Relaxed structures: In0.9375Al0.0625As0.875Sb0.125/In0.9375Al0.0625As0.75Sb0.25 on GaSb(001)

Each layer is strained to the substrate's lattice, and an alloy is one quasirandom cell.

A superlattice of the two layers (Al3As40In45Sb8), relaxed in r2SCAN:
96
Lattice="8.6394 0 0 0 8.6394 0 0 0 37.0563" pbc="T T T"
In 0.021 0.023 0.717
In 4.297 0.106 0.798
In 4.344 4.2 0.811
In 8.619 4.286 0.763
As 6.5 0.013 2.235
As 2.137 0.036 2.296
As 2.158 4.278 2.305
As 6.484 4.296 2.343
In 6.492 2.104 3.819
In 2.183 6.488 3.796
In 6.454 6.525 3.787
In 2.149 2.147 3.864
As 8.627 6.498 5.287
As 4.339 2.031 5.352
As 8.62 2.139 5.353
As 4.329 6.595 5.374
In 4.394 4.296 6.733
Al 4.326 0.015 6.813
In 8.544 4.336 6.791
In 0.002 8.621 6.869
As 2.289 0.029 8.263
As 6.357 0.016 8.26
Sb 2.173 4.308 8.378
As 6.446 4.299 8.362
In 6.371 6.505 9.801
In 6.452 2.127 9.889
In 2.287 6.613 9.899
In 2.182 2.044 9.984
Sb 8.62 6.517 11.437
As 4.344 2.137 11.495
As 8.613 2.114 11.451
As 4.357 6.501 11.492
In 0.006 4.233 13.033
In 4.317 4.321 12.995
In 4.358 8.637 13.036
In 8.602 0.079 13.115
As 2.182 0.003 14.541
As 6.469 4.313 14.544
As 6.456 0.013 14.631
As 2.173 4.319 14.553
In 2.197 2.147 16.059
In 6.442 2.19 16.11
In 2.155 6.496 16.085
In 6.483 6.458 16.103
As 0.019 2.159 17.54
As 4.299 2.168 17.638
As 0.002 6.492 17.632
As 4.316 6.489 17.632
In 8.622 0.054 19.121
In 0.06 4.282 19.086
In 4.252 4.326 19.148
In 4.337 0.014 19.176
As 2.136 0.014 20.635
As 6.503 0.129 20.722
As 2.131 4.295 20.7
Sb 6.501 4.211 20.792
In 2.064 6.502 22.145
In 2.154 2.12 22.226
In 6.576 6.607 22.219
Al 6.488 2.028 22.316
As 4.404 2.059 23.695
As 8.557 2.087 23.707
As 0.02 6.543 23.798
Sb 4.3 6.523 23.786
In 4.343 4.178 25.249
In 8.617 4.295 25.178
In 8.638 0.024 25.395
In 4.324 0.087 25.473
Sb 2.144 4.297 26.932
As 2.144 0.028 26.95
As 6.498 0.019 26.975
Sb 6.498 4.314 26.969
In 2.15 2.063 28.587
In 6.487 2.075 28.608
In 2.162 6.585 28.564
In 6.475 6.58 28.595
As 0.01 2.107 30.097
As 4.307 2.111 30.111
As 0.004 6.545 30.121
As 4.313 6.548 30.128
In 0.053 4.302 31.537
In 4.26 4.321 31.569
In 4.336 0.023 31.736
In 8.624 0.037 31.707
As 2.139 4.298 33.127
As 2.143 0.014 33.207
Sb 6.494 4.215 33.238
As 6.499 0.122 33.297
In 2.064 6.452 34.645
In 2.155 2.176 34.725
In 6.58 6.561 34.742
Al 6.487 2.076 34.826
As 4.399 2.152 36.197
As 8.564 2.161 36.21
As 0.032 6.467 36.313
Sb 4.293 6.473 36.289
